Relaxed surfaces of ZnCu2O4 (Fd-3m)

Miller indices refer to the conventional cell with roughly a = 8.3 Å. A slab's termination, or an adsorbate's site, needn't be the most stable one. Unless it was free, the lattice is the bulk crystal's, which may come from another functional.

A (311) slab (24 Cu, 48 O and 12 Zn atoms, net moment 18.2 μB), relaxed in RPBE with the first 30 atoms held:
84
Lattice="10.4025 0 0 3.4675 11.5004 0 0 0 21.8228" pbc="T T F"
Cu 11.269 4.443 9.631
Cu 13.003 10.194 9.631
O 1.811 2.73 10.186
O 2.601 5.35 10.186
O 7.956 5.442 10.243
O 3.544 8.48 10.186
O 4.334 11.1 10.186
O 9.689 11.193 10.243
O 7.012 2.591 10.413
O 8.746 8.341 10.413
Zn 4.334 0.261 10.591
Zn 6.068 6.012 10.591
Cu 7.802 0.784 10.911
Cu 3.467 3.659 10.911
Cu 8.669 3.659 10.911
Cu 9.536 6.534 10.911
Cu 5.201 9.409 10.911
Cu 10.402 9.409 10.911
Zn 0.867 1.307 11.231
Zn 2.601 7.057 11.231
O 10.326 4.728 11.41
O 12.059 10.478 11.41
O 9.382 1.876 11.58
O 4.334 1.969 11.637
O 5.124 4.589 11.637
O 11.116 7.626 11.58
O 6.068 7.719 11.637
O 6.858 10.339 11.637
Cu 6.068 2.875 12.192
Cu 7.802 8.625 12.192
O 8.342 6.847 7.37
O 6.564 1.13 7.489
O 7.326 4.389 7.511
O 9.155 10.029 7.471
Cu 6.638 6.196 7.622
O 2.934 6.938 7.598
O 1.271 1.166 7.653
O 2.071 4.014 7.813
O 3.857 9.84 7.824
Cu 3.565 5.137 8.13
Cu 8.922 5.197 8.148
Cu 2.773 2.26 8.196
Cu 4.461 8.063 8.151
Cu 5.399 10.916 8.197
Cu 10.509 11.01 8.21
Zn 9.952 1.693 8.348
Zn 11.654 7.51 8.317
Zn 6.325 2.832 8.394
O 4.339 3.386 8.442
Zn 8.157 8.66 8.401
O 6.108 9.104 8.416
O 5.08 6.25 8.6
O 3.42 0.523 8.692
O 9.598 3.548 8.937
O 10.41 6.103 8.944
O 8.636 0.364 8.982
O 11.305 9.339 8.953
O 6.968 1.205 12.841
O 7.766 3.73 12.87
O 8.662 6.965 12.878
O 9.473 9.521 12.886
O 1.781 1.045 13.131
O 3.589 6.819 13.223
O 2.561 3.964 13.407
Zn 10.915 4.409 13.422
O 4.33 9.683 13.381
Zn 12.746 10.237 13.429
Zn 7.417 5.559 13.506
Zn 9.12 11.375 13.474
Cu 8.563 2.059 13.612
Cu 3.27 2.153 13.626
Cu 5.896 10.809 13.627
Cu 4.208 5.006 13.672
Cu 5.103 7.932 13.693
Cu 10.149 7.871 13.675
O 4.812 3.229 13.999
O 6.597 9.055 14.01
O 3.93 0.403 14.17
O 5.735 6.131 14.224
Cu 12.433 6.872 14.201
O 9.039 0.438 14.334
O 11.745 8.679 14.312
O 9.916 3.039 14.351
O 10.73 6.222 14.452

A (311) slab (24 Cu, 48 O and 12 Zn atoms, net moment 16.6 μB), relaxed in RPBE with the first 47 atoms held:
84
Lattice="10.4025 0 0 3.4675 11.5004 0 0 0 21.8228" pbc="T T F"
O 8.341 6.847 6.121
O 6.564 1.13 6.238
O 9.154 10.031 6.222
O 7.326 4.389 6.26
O 2.934 6.938 6.348
O 1.271 1.166 6.402
Cu 6.638 6.195 6.374
O 2.072 4.013 6.562
O 3.858 9.84 6.573
Cu 2.773 2.26 6.946
Cu 3.565 5.137 6.881
Cu 8.922 5.197 6.898
Cu 4.461 8.063 6.902
Cu 5.399 10.916 6.947
Cu 10.509 11.01 6.96
Zn 9.952 1.693 7.098
Zn 6.325 2.832 7.144
Zn 11.654 7.51 7.066
O 4.339 3.386 7.196
Zn 8.156 8.66 7.151
O 6.108 9.104 7.17
O 3.42 0.523 7.442
O 5.08 6.25 7.351
O 8.636 0.364 7.731
O 9.599 3.548 7.687
O 10.41 6.103 7.694
O 11.305 9.339 7.702
Cu 11.269 4.443 8.381
Cu 13.003 10.194 8.381
O 1.811 2.73 8.936
O 2.601 5.35 8.936
O 3.544 8.48 8.936
O 4.334 11.1 8.936
O 7.956 5.442 8.993
O 9.689 11.193 8.993
O 7.012 2.591 9.163
O 8.746 8.341 9.163
Zn 4.334 0.261 9.341
Zn 6.068 6.012 9.341
Cu 7.802 0.784 9.661
Cu 3.467 3.659 9.661
Cu 8.669 3.659 9.661
Cu 9.536 6.534 9.661
Cu 5.201 9.409 9.661
Cu 10.402 9.409 9.661
Zn 0.867 1.307 9.981
Zn 2.601 7.057 9.981
O 9.374 1.891 10.124
O 11.096 7.611 10.126
O 4.278 2.05 10.2
O 5.018 4.581 10.215
O 10.241 4.76 10.202
O 5.987 7.791 10.2
O 6.768 10.304 10.193
O 11.986 10.481 10.196
Cu 5.922 2.92 10.904
Cu 7.634 8.681 10.904
O 6.877 1.25 11.575
O 7.656 3.74 11.62
O 8.535 7.035 11.631
O 9.36 9.533 11.619
O 1.686 1.076 11.882
O 3.485 6.847 11.954
O 4.235 9.719 12.138
O 2.463 3.987 12.169
Zn 10.818 4.418 12.198
Zn 12.657 10.283 12.195
Zn 9.088 11.386 12.219
Zn 7.378 5.572 12.26
Cu 8.411 2.107 12.39
Cu 3.18 2.18 12.355
Cu 4.111 5.032 12.392
Cu 10.019 7.912 12.418
Cu 5.004 7.962 12.414
Cu 5.801 10.839 12.358
O 4.74 3.252 12.654
O 6.513 9.082 12.67
O 3.862 0.424 12.816
O 5.652 6.154 12.875
Cu 12.313 6.906 12.914
O 11.627 8.711 13.029
O 8.896 0.483 13.093
O 9.772 3.079 13.119
O 10.609 6.265 13.183

A (311) slab with O added as an adsorbate (24 Cu, 49 O and 12 Zn atoms, net moment 14.7 μB), relaxed in RPBE with the first 47 atoms held:
85
Lattice="10.4025 0 0 3.4675 11.5004 0 0 0 21.8228" pbc="T T F"
O 8.341 6.847 6.121
O 6.564 1.13 6.238
O 9.154 10.031 6.222
O 7.326 4.389 6.26
O 2.934 6.938 6.348
O 1.271 1.166 6.402
Cu 6.638 6.195 6.374
O 2.072 4.013 6.562
O 3.858 9.84 6.573
Cu 2.773 2.26 6.946
Cu 3.565 5.137 6.881
Cu 8.922 5.197 6.898
Cu 4.461 8.063 6.902
Cu 5.399 10.916 6.947
Cu 10.509 11.01 6.96
Zn 9.952 1.693 7.098
Zn 6.325 2.832 7.144
Zn 11.654 7.51 7.066
O 4.339 3.386 7.196
Zn 8.156 8.66 7.151
O 6.108 9.104 7.17
O 3.42 0.523 7.442
O 5.08 6.25 7.351
O 8.636 0.364 7.731
O 9.599 3.548 7.687
O 10.41 6.103 7.694
O 11.305 9.339 7.702
Cu 11.269 4.443 8.381
Cu 13.003 10.194 8.381
O 1.811 2.73 8.936
O 2.601 5.35 8.936
O 3.544 8.48 8.936
O 4.334 11.1 8.936
O 7.956 5.442 8.993
O 9.689 11.193 8.993
O 7.012 2.591 9.163
O 8.746 8.341 9.163
Zn 4.334 0.261 9.341
Zn 6.068 6.012 9.341
Cu 7.802 0.784 9.661
Cu 3.467 3.659 9.661
Cu 8.669 3.659 9.661
Cu 9.536 6.534 9.661
Cu 5.201 9.409 9.661
Cu 10.402 9.409 9.661
Zn 0.867 1.307 9.981
Zn 2.601 7.057 9.981
O 9.383 1.888 10.137
O 4.348 2.065 10.137
O 11.118 7.634 10.094
O 4.899 4.711 10.201
O 10.265 4.773 10.185
O 5.993 7.801 10.222
O 11.979 10.513 10.195
O 6.721 10.333 10.258
Cu 5.907 2.871 10.791
Cu 7.635 8.667 10.94
O 7.463 3.666 11.437
O 9.302 9.578 11.599
O 8.712 7.03 11.691
O 7.24 0.939 11.751
O 1.717 1.129 11.901
O 3.566 6.587 12.07
O 2.533 3.915 12.218
Zn 11.03 4.686 12.238
O 3.811 8.955 12.153
Zn 9.104 11.451 12.239
Zn 12.213 10.959 12.343
Cu 3.242 2.144 12.35
Cu 8.396 2.391 12.431
Cu 4.265 4.849 12.401
Cu 10.139 8.088 12.396
Cu 5.793 10.861 12.401
O 4.917 3.075 12.543
Zn 7.817 5.382 12.541
Cu 5.191 7.64 12.456
O 6.494 9.032 12.654
O 3.969 10.244 12.673
O 3.906 0.43 12.822
O 5.934 5.909 12.839
Cu 12.71 7.789 12.758
O 9.3 4.04 13.006
O 11.216 6.646 12.984
O 11.526 9.186 13.097
O 9.284 1.098 13.31

A (311) slab with O added as an adsorbate (24 Cu, 49 O and 12 Zn atoms, net moment 11.1 μB), relaxed in RPBE with the first 47 atoms held:
85
Lattice="10.4025 0 0 3.4675 11.5004 0 0 0 21.8228" pbc="T T F"
O 8.341 6.847 6.121
O 6.564 1.13 6.238
O 9.154 10.031 6.222
O 7.326 4.389 6.26
O 2.934 6.938 6.348
O 1.271 1.166 6.402
Cu 6.638 6.195 6.374
O 2.072 4.013 6.562
O 3.858 9.84 6.573
Cu 2.773 2.26 6.946
Cu 3.565 5.137 6.881
Cu 8.922 5.197 6.898
Cu 4.461 8.063 6.902
Cu 5.399 10.916 6.947
Cu 10.509 11.01 6.96
Zn 9.952 1.693 7.098
Zn 6.325 2.832 7.144
Zn 11.654 7.51 7.066
O 4.339 3.386 7.196
Zn 8.156 8.66 7.151
O 6.108 9.104 7.17
O 3.42 0.523 7.442
O 5.08 6.25 7.351
O 8.636 0.364 7.731
O 9.599 3.548 7.687
O 10.41 6.103 7.694
O 11.305 9.339 7.702
Cu 11.269 4.443 8.381
Cu 13.003 10.194 8.381
O 1.811 2.73 8.936
O 2.601 5.35 8.936
O 3.544 8.48 8.936
O 4.334 11.1 8.936
O 7.956 5.442 8.993
O 9.689 11.193 8.993
O 7.012 2.591 9.163
O 8.746 8.341 9.163
Zn 4.334 0.261 9.341
Zn 6.068 6.012 9.341
Cu 7.802 0.784 9.661
Cu 3.467 3.659 9.661
Cu 8.669 3.659 9.661
Cu 9.536 6.534 9.661
Cu 5.201 9.409 9.661
Cu 10.402 9.409 9.661
Zn 0.867 1.307 9.981
Zn 2.601 7.057 9.981
O 11.094 7.664 10.144
O 9.381 1.872 10.197
O 4.261 2.054 10.184
O 5.037 4.565 10.19
O 10.286 4.778 10.193
O 5.952 7.779 10.231
O 6.706 10.332 10.321
O 11.926 10.471 10.257
Cu 5.918 2.933 10.836
Cu 7.582 8.627 10.995
O 6.72 1.252 11.345
O 7.698 3.694 11.638
O 8.558 6.943 11.631
O 1.866 1.048 11.832
Zn 11.298 4.837 11.872
O 9.168 9.48 11.874
O 3.345 6.59 11.959
O 2.567 3.875 12.12
Zn 7.35 5.516 12.235
Cu 6.121 10.841 12.208
Zn 12.267 10.345 12.308
Cu 3.331 2.124 12.387
Cu 4.128 4.911 12.449
Cu 4.859 7.817 12.43
Cu 7.993 1.973 12.527
Cu 9.93 7.896 12.531
O 6.313 9.017 12.641
O 4.881 3.198 12.684
O 3.333 9.013 12.653
Zn 9.381 11.344 12.674
O 5.63 6.034 12.874
Cu 12.493 7.631 12.893
O 4.084 0.503 13.003
O 11.053 6.415 13.01
O 7.857 0.257 13.271
O 11.236 8.849 13.411
O 9.879 3.615 13.743
O 9.236 2.525 13.898

A (311) slab (24 Cu, 48 O and 12 Zn atoms, net moment 13.2 μB), relaxed in RPBE with the first 47 atoms held:
84
Lattice="10.4025 0 0 3.4675 11.5004 0 0 0 21.8228" pbc="T T F"
O 8.341 6.847 6.121
O 6.564 1.13 6.238
O 9.154 10.031 6.222
O 7.326 4.389 6.26
O 2.934 6.938 6.348
O 1.271 1.166 6.402
Cu 6.638 6.195 6.374
O 2.072 4.013 6.562
O 3.858 9.84 6.573
Cu 2.773 2.26 6.946
Cu 3.565 5.137 6.881
Cu 8.922 5.197 6.898
Cu 4.461 8.063 6.902
Cu 5.399 10.916 6.947
Cu 10.509 11.01 6.96
Zn 9.952 1.693 7.098
Zn 6.325 2.832 7.144
Zn 11.654 7.51 7.066
O 4.339 3.386 7.196
Zn 8.156 8.66 7.151
O 6.108 9.104 7.17
O 3.42 0.523 7.442
O 5.08 6.25 7.351
O 8.636 0.364 7.731
O 9.599 3.548 7.687
O 10.41 6.103 7.694
O 11.305 9.339 7.702
Cu 11.269 4.443 8.381
Cu 13.003 10.194 8.381
O 1.811 2.73 8.936
O 2.601 5.35 8.936
O 3.544 8.48 8.936
O 4.334 11.1 8.936
O 7.956 5.442 8.993
O 9.689 11.193 8.993
O 7.012 2.591 9.163
O 8.746 8.341 9.163
Zn 4.334 0.261 9.341
Zn 6.068 6.012 9.341
Cu 7.802 0.784 9.661
Cu 3.467 3.659 9.661
Cu 8.669 3.659 9.661
Cu 9.536 6.534 9.661
Cu 5.201 9.409 9.661
Cu 10.402 9.409 9.661
Zn 0.867 1.307 9.981
Zn 2.601 7.057 9.981
O 9.384 1.896 10.146
O 11.104 7.638 10.105
O 4.287 2.043 10.201
O 5.004 4.567 10.183
O 10.262 4.776 10.181
O 5.975 7.789 10.213
O 11.972 10.511 10.227
O 6.708 10.338 10.312
Cu 5.891 2.895 10.846
Cu 7.62 8.621 10.965
O 7.502 3.729 11.447
O 6.969 1.222 11.556
O 8.667 7.014 11.706
O 9.263 9.569 11.667
O 1.816 1.064 11.82
O 3.478 6.639 11.973
O 2.507 3.942 12.192
Zn 10.992 4.678 12.249
Cu 6.038 10.838 12.2
Cu 8.386 2.34 12.34
Zn 12.541 10.642 12.268
Zn 9.157 11.434 12.289
Cu 3.252 2.175 12.397
Cu 4.178 4.929 12.439
Cu 4.997 7.78 12.422
Cu 10.083 8.048 12.443
Zn 7.732 5.411 12.535
O 3.556 9.076 12.531
O 6.404 9.018 12.64
O 4.848 3.193 12.662
O 5.82 6.005 12.773
Cu 12.637 7.779 12.804
O 4.01 0.539 12.971
O 9.295 3.981 13.014
O 11.171 6.605 13.004
O 9.219 0.888 13.068
O 11.432 9.113 13.193

A (311) slab with Cl added as an adsorbate (1 Cl, 24 Cu, 48 O and 12 Zn atoms, net moment 16.2 μB), relaxed in RPBE with the first 47 atoms held:
85
Lattice="10.4025 0 0 3.4675 11.5004 0 0 0 21.8228" pbc="T T F"
O 8.341 6.847 6.121
O 6.564 1.13 6.238
O 9.154 10.031 6.222
O 7.326 4.389 6.26
O 2.934 6.938 6.348
O 1.271 1.166 6.402
Cu 6.638 6.195 6.374
O 2.072 4.013 6.562
O 3.858 9.84 6.573
Cu 2.773 2.26 6.946
Cu 3.565 5.137 6.881
Cu 8.922 5.197 6.898
Cu 4.461 8.063 6.902
Cu 5.399 10.916 6.947
Cu 10.509 11.01 6.96
Zn 9.952 1.693 7.098
Zn 6.325 2.832 7.144
Zn 11.654 7.51 7.066
O 4.339 3.386 7.196
Zn 8.156 8.66 7.151
O 6.108 9.104 7.17
O 3.42 0.523 7.442
O 5.08 6.25 7.351
O 8.636 0.364 7.731
O 9.599 3.548 7.687
O 10.41 6.103 7.694
O 11.305 9.339 7.702
Cu 11.269 4.443 8.381
Cu 13.003 10.194 8.381
O 1.811 2.73 8.936
O 2.601 5.35 8.936
O 3.544 8.48 8.936
O 4.334 11.1 8.936
O 7.956 5.442 8.993
O 9.689 11.193 8.993
O 7.012 2.591 9.163
O 8.746 8.341 9.163
Zn 4.334 0.261 9.341
Zn 6.068 6.012 9.341
Cu 7.802 0.784 9.661
Cu 3.467 3.659 9.661
Cu 8.669 3.659 9.661
Cu 9.536 6.534 9.661
Cu 5.201 9.409 9.661
Cu 10.402 9.409 9.661
Zn 0.867 1.307 9.981
Zn 2.601 7.057 9.981
O 11.098 7.608 10.129
O 9.371 1.89 10.184
O 4.268 2.048 10.2
O 5.019 4.578 10.219
O 10.242 4.763 10.197
O 5.989 7.79 10.202
O 6.766 10.305 10.194
O 11.995 10.478 10.214
Cu 5.91 2.918 10.889
Cu 7.642 8.689 10.905
O 6.869 1.271 11.554
O 7.643 3.779 11.584
O 8.537 7.043 11.629
O 9.382 9.533 11.625
O 1.684 1.059 11.89
O 3.49 6.834 11.964
O 4.254 9.703 12.115
Zn 12.697 10.051 12.064
O 2.457 3.981 12.183
Zn 10.801 4.406 12.193
Zn 7.382 5.601 12.27
Zn 9.137 11.379 12.329
Cu 3.177 2.173 12.366
Cu 8.373 2.182 12.366
Cu 4.115 5.019 12.398
Cu 5.018 7.948 12.419
Cu 10.026 7.895 12.419
Cu 5.821 10.832 12.35
O 4.738 3.241 12.658
O 6.539 9.072 12.668
O 3.865 0.418 12.831
O 5.655 6.149 12.896
Cu 12.31 6.831 12.909
O 11.651 8.649 13.038
O 9.733 3.098 13.111
O 8.822 0.398 13.222
O 10.593 6.241 13.186
Cl 7.574 0.079 14.345

A (311) slab with Cl added as an adsorbate (1 Cl, 24 Cu, 48 O and 12 Zn atoms, net moment 14.4 μB), relaxed in RPBE with the first 47 atoms held:
85
Lattice="10.4025 0 0 3.4675 11.5004 0 0 0 21.8228" pbc="T T F"
O 8.341 6.847 6.121
O 6.564 1.13 6.238
O 9.154 10.031 6.222
O 7.326 4.389 6.26
O 2.934 6.938 6.348
O 1.271 1.166 6.402
Cu 6.638 6.195 6.374
O 2.072 4.013 6.562
O 3.858 9.84 6.573
Cu 2.773 2.26 6.946
Cu 3.565 5.137 6.881
Cu 8.922 5.197 6.898
Cu 4.461 8.063 6.902
Cu 5.399 10.916 6.947
Cu 10.509 11.01 6.96
Zn 9.952 1.693 7.098
Zn 6.325 2.832 7.144
Zn 11.654 7.51 7.066
O 4.339 3.386 7.196
Zn 8.156 8.66 7.151
O 6.108 9.104 7.17
O 3.42 0.523 7.442
O 5.08 6.25 7.351
O 8.636 0.364 7.731
O 9.599 3.548 7.687
O 10.41 6.103 7.694
O 11.305 9.339 7.702
Cu 11.269 4.443 8.381
Cu 13.003 10.194 8.381
O 1.811 2.73 8.936
O 2.601 5.35 8.936
O 3.544 8.48 8.936
O 4.334 11.1 8.936
O 7.956 5.442 8.993
O 9.689 11.193 8.993
O 7.012 2.591 9.163
O 8.746 8.341 9.163
Zn 4.334 0.261 9.341
Zn 6.068 6.012 9.341
Cu 7.802 0.784 9.661
Cu 3.467 3.659 9.661
Cu 8.669 3.659 9.661
Cu 9.536 6.534 9.661
Cu 5.201 9.409 9.661
Cu 10.402 9.409 9.661
Zn 0.867 1.307 9.981
Zn 2.601 7.057 9.981
O 9.381 1.893 10.15
O 11.103 7.597 10.094
O 5.016 4.587 10.211
O 10.224 4.754 10.218
O 5.999 7.795 10.189
O 11.998 10.469 10.19
O 4.195 2.04 10.321
O 6.766 10.315 10.252
Cu 5.933 2.97 10.907
Cu 7.656 8.688 10.912
O 6.837 1.306 11.51
O 7.705 3.756 11.617
O 8.537 7.043 11.619
O 9.494 9.5 11.635
O 1.852 0.958 11.783
O 3.491 6.919 11.944
O 4.256 9.638 12.017
Cu 3.357 2.045 12.117
Zn 10.61 4.363 12.246
Zn 12.765 10.114 12.164
Zn 7.388 5.583 12.258
Cu 8.357 2.04 12.352
Cu 4.094 5.116 12.42
Cu 5.021 7.939 12.427
Cu 10.034 7.859 12.418
Cu 5.81 10.721 12.404
O 4.659 3.328 12.596
O 2.202 4.853 12.556
Zn 10.155 11.101 12.587
O 6.542 9.004 12.719
Cu 12.256 6.674 12.83
O 5.686 6.17 12.878
O 11.722 8.481 13.005
O 8.515 0.199 13.065
O 9.787 2.867 13.101
O 10.516 6.249 13.228
O 3.613 0.343 13.377
Cl 8.376 11.272 14.344

A (311) slab (24 Cu, 48 O and 12 Zn atoms, net moment 16.5 μB), relaxed in RPBE with the first 47 atoms held:
84
Lattice="10.4025 0 0 3.4675 11.5004 0 0 0 21.8228" pbc="T T F"
O 8.341 6.847 6.121
O 6.564 1.13 6.238
O 9.154 10.031 6.222
O 7.326 4.389 6.26
O 2.934 6.938 6.348
O 1.271 1.166 6.402
Cu 6.638 6.195 6.374
O 2.072 4.013 6.562
O 3.858 9.84 6.573
Cu 2.773 2.26 6.946
Cu 3.565 5.137 6.881
Cu 8.922 5.197 6.898
Cu 4.461 8.063 6.902
Cu 5.399 10.916 6.947
Cu 10.509 11.01 6.96
Zn 9.952 1.693 7.098
Zn 6.325 2.832 7.144
Zn 11.654 7.51 7.066
O 4.339 3.386 7.196
Zn 8.156 8.66 7.151
O 6.108 9.104 7.17
O 3.42 0.523 7.442
O 5.08 6.25 7.351
O 8.636 0.364 7.731
O 9.599 3.548 7.687
O 10.41 6.103 7.694
O 11.305 9.339 7.702
Cu 11.269 4.443 8.381
Cu 13.003 10.194 8.381
O 1.811 2.73 8.936
O 2.601 5.35 8.936
O 3.544 8.48 8.936
O 4.334 11.1 8.936
O 7.956 5.442 8.993
O 9.689 11.193 8.993
O 7.012 2.591 9.163
O 8.746 8.341 9.163
Zn 4.334 0.261 9.341
Zn 6.068 6.012 9.341
Cu 7.802 0.784 9.661
Cu 3.467 3.659 9.661
Cu 8.669 3.659 9.661
Cu 9.536 6.534 9.661
Cu 5.201 9.409 9.661
Cu 10.402 9.409 9.661
Zn 0.867 1.307 9.981
Zn 2.601 7.057 9.981
O 11.105 7.599 10.09
O 9.376 1.887 10.162
O 5.005 4.603 10.217
O 10.223 4.74 10.219
O 5.991 7.795 10.197
O 6.774 10.288 10.195
O 11.998 10.48 10.192
O 4.203 2.051 10.281
Cu 5.917 3.003 10.879
Cu 7.666 8.673 10.899
O 6.758 1.368 11.475
O 7.704 3.773 11.611
O 8.547 7.013 11.594
O 9.465 9.466 11.616
O 1.905 0.946 11.821
O 3.48 6.958 11.955
Cu 3.529 1.909 12.188
O 4.272 9.75 12.207
Zn 10.605 4.312 12.28
Zn 7.363 5.591 12.26
Zn 12.656 10.161 12.252
Cu 8.264 2.029 12.363
Cu 4.096 5.132 12.426
Cu 10.024 7.844 12.412
Cu 5.956 10.74 12.371
O 2.196 4.853 12.532
Cu 5.015 7.995 12.455
Zn 9.581 11.266 12.544
O 4.705 3.334 12.597
O 6.592 8.997 12.692
Cu 12.246 6.667 12.82
O 4.141 0.134 12.87
O 5.676 6.204 12.878
O 8.146 0.155 13.04
O 11.706 8.462 13.017
O 9.757 2.784 13.09
O 10.509 6.23 13.22
